Relaxed crystal structures

Tb7MnI12 (R-3), relaxed in r2SCAN:
{"group": "R-3", "cell": {"a": 15.605, "c": 10.856}, "sites": [["Tb", "3a", 0, 0, 0], ["Tb", "18f", 0.0433, 0.1596, 0.3604], ["Mn", "3b", 0, 0, 0.5], ["I", "18f", 0.0174, 0.5868, 0.1577], ["I", "18f", 0.0495, 0.1782, 0.8383]]}

Sc7NCl12 (R-3), relaxed in r2SCAN:
{"group": "R-3", "cell": {"a": 12.966, "c": 8.782}, "sites": [["Sc", "3a", 0, 0, 0], ["Sc", "18f", 0.0432, 0.1581, 0.3574], ["N", "3b", 0, 0, 0.5], ["Cl", "18f", 0.0242, 0.5859, 0.1625], ["Cl", "18f", 0.0499, 0.1786, 0.8313]]}

Th3UN6 (R-3), relaxed in r2SCAN:
{"group": "R-3", "cell": {"a": 10.072, "c": 11.738}, "sites": [["Th", "18f", 0.0373, 0.266, 0.2111], ["U", "3a", 0, 0, 0], ["U", "3b", 0, 0, 0.5], ["N", "18f", 0.026, 0.1793, 0.8802], ["N", "18f", 0.0333, 0.2073, 0.4094]]}

Tb7NiI12 (R-3), relaxed in r2SCAN:
{"group": "R-3", "cell": {"a": 15.591, "c": 10.611}, "sites": [["Tb", "3a", 0, 0, 0], ["Tb", "18f", 0.0426, 0.155, 0.3571], ["Ni", "3b", 0, 0, 0.5], ["I", "18f", 0.0198, 0.5857, 0.1605], ["I", "18f", 0.0516, 0.1837, 0.8392]]}

Er7FeI12 (R-3), relaxed in r2SCAN:
{"group": "R-3", "cell": {"a": 15.438, "c": 10.701}, "sites": [["Er", "3a", 0, 0, 0], ["Er", "18f", 0.0422, 0.1539, 0.3672], ["Fe", "3b", 0, 0, 0.5], ["I", "18f", 0.0191, 0.5865, 0.1595], ["I", "18f", 0.0499, 0.1771, 0.8366]]}

Cu3RuO6 (R-3), relaxed in r2SCAN:
{"group": "R-3", "cell": {"a": 8.74, "c": 9.125}, "sites": [["Cu", "18f", 0.0324, 0.2909, 0.2], ["Ru", "3a", 0, 0, 0], ["Ru", "3b", 0, 0, 0.5], ["O", "18f", 0.0114, 0.8143, 0.6122], ["O", "18f", 0.0242, 0.8354, 0.1284]]}

Tb7MnBr12 (R-3), relaxed in r2SCAN:
{"group": "R-3", "cell": {"a": 14.688, "c": 10.288}, "sites": [["Tb", "3a", 0, 0, 0], ["Tb", "18f", 0.0434, 0.166, 0.3546], ["Mn", "3b", 0, 0, 0.5], ["Br", "18f", 0.0185, 0.5859, 0.1567], ["Br", "18f", 0.0471, 0.1741, 0.8404]]}

Sr3PuO6 (R-3), relaxed in r2SCAN:
{"group": "R-3", "cell": {"a": 10.051, "c": 11.853}, "sites": [["Sr", "18f", 0.0379, 0.2678, 0.2101], ["Pu", "3a", 0, 0, 0], ["Pu", "3b", 0, 0, 0.5], ["O", "18f", 0.0255, 0.1742, 0.8929], ["O", "18f", 0.0283, 0.1891, 0.4082]]}

Sc7BCl12 (R3), relaxed in r2SCAN:
{"group": "R3", "cell": {"a": 13.091, "c": 8.915}, "sites": [["Sc", "3a", 0, 0, 0], ["Sc", "9b", 0.0445, 0.164, 0.3705], ["Sc", "9b", 0.1608, 0.1173, 0.6695], ["B", "3a", 0, 0, 0.5155], ["Cl", "9b", 0.0243, 0.5869, 0.1785], ["Cl", "9b", 0.0512, 0.1839, 0.8521], ["Cl", "9b", 0.1063, 0.3575, 0.1896], ["Cl", "9b", 0.1734, 0.1251, 0.1809]]}

Sc7BCl12 (R3), no spin, relaxed in r2SCAN:
{"group": "R3", "cell": {"a": 13.064, "c": 8.865}, "sites": [["Sc", "3a", 0, 0, 0], ["Sc", "9b", 0.0452, 0.1651, 0.3745], ["Sc", "9b", 0.1609, 0.1169, 0.6773], ["B", "3a", 0, 0, 0.5194], ["Cl", "9b", 0.0245, 0.5875, 0.1845], ["Cl", "9b", 0.0519, 0.1859, 0.8577], ["Cl", "9b", 0.1064, 0.3576, 0.1937], ["Cl", "9b", 0.173, 0.1247, 0.1846]]}

Mg3OsO6 (R-3), relaxed in r2SCAN:
{"group": "R-3", "cell": {"a": 8.583, "c": 10.158}, "sites": [["Mg", "18f", 0.0403, 0.2665, 0.2066], ["Os", "3a", 0, 0, 0], ["Os", "3b", 0, 0, 0.5], ["O", "18f", 0.0213, 0.1864, 0.8839], ["O", "18f", 0.0237, 0.1977, 0.3982]]}
